Relaxed surfaces of Ta2Mo2C3 (R-3m)

Miller indices refer to the conventional cell with roughly a = 3.1 Å, c = 29.7 Å. A slab's termination, or an adsorbate's site, needn't be the most stable one. Unless it was free, the lattice is the bulk crystal's, which may come from another functional.

A (10-17) slab (15 C, 10 Mo and 10 Ta atoms), relaxed in r2SCAN:
35
Lattice="3.1131 0 0 -1.5565 11.6791 0 0 0 24.5378" pbc="T T F"
C -0.001 11.43 7.587
C 1.556 2.912 7.684
C 1.556 6.057 7.713
Ta -0.001 1.34 7.806
Ta 0 4.482 7.88
Mo 1.555 10.09 7.855
Mo 0.001 7.439 8.064
Mo -0.001 11.511 9.84
C 0 1.249 9.894
Ta 1.556 2.788 9.978
C 0 4.396 9.977
Ta 1.557 6.023 10.032
C 0 7.572 10.105
Mo 1.557 8.999 10.173
Mo 0 1.335 12.041
C 1.556 2.704 12.186
Ta 0 4.279 12.234
C 1.557 5.87 12.269
Ta 0 7.462 12.304
C 1.557 9.037 12.352
Mo 0 10.406 12.497
Mo 1.556 2.742 14.365
C 0 4.169 14.433
Ta 1.556 5.718 14.506
C 0 7.345 14.561
Ta 1.557 8.952 14.559
C 0 10.492 14.644
Mo 0.001 0.229 14.698
Mo -0.001 4.302 16.473
Mo 1.558 1.651 16.683
Ta 0 7.259 16.658
Ta 0.001 10.4 16.732
C 1.557 5.684 16.825
C 1.557 8.829 16.854
C 0.001 0.311 16.951

A (1 0 -1 10) slab (18 C, 12 Mo and 12 Ta atoms), relaxed in r2SCAN:
42
Lattice="3.1131 0 0 0 13.3262 0 0 0 25.8692" pbc="T T F"
C 1.557 1.219 7.402
Mo 0 2.576 7.561
C 1.557 11.453 7.921
Ta 0 13.026 7.864
Ta 0 9.936 8.311
C 1.557 8.342 8.355
Mo 0 7.058 8.819
C 0 3.169 9.472
Mo 1.557 4.645 9.479
Ta 1.557 1.588 9.709
C 0 13.308 9.945
Ta 1.557 11.726 10.211
C 0 10.196 10.39
Mo 1.557 8.793 10.57
Mo 0 6.366 11.349
C 1.557 4.95 11.51
Ta 0 3.397 11.673
C 1.557 1.826 11.945
Ta 0 0.243 12.168
C 1.557 12.005 12.391
Mo 0 10.628 12.495
Mo 1.557 8.153 13.375
C 0 6.775 13.479
Ta 1.557 5.211 13.702
C 0 3.628 13.924
Ta 1.557 2.057 14.196
C 0 0.504 14.359
Mo 1.557 12.414 14.52
Mo 0 9.988 15.299
C 1.557 8.585 15.479
Ta 0 7.055 15.659
C 1.557 5.473 15.924
Ta 0 3.866 16.16
Mo 0 0.81 16.39
C 1.557 2.286 16.397
Mo 1.557 11.723 17.05
C 0 10.439 17.514
Ta 1.557 8.845 17.558
C 0 7.328 17.948
Ta 1.557 5.754 18.005
Mo 1.557 2.878 18.308
C 0 4.236 18.467
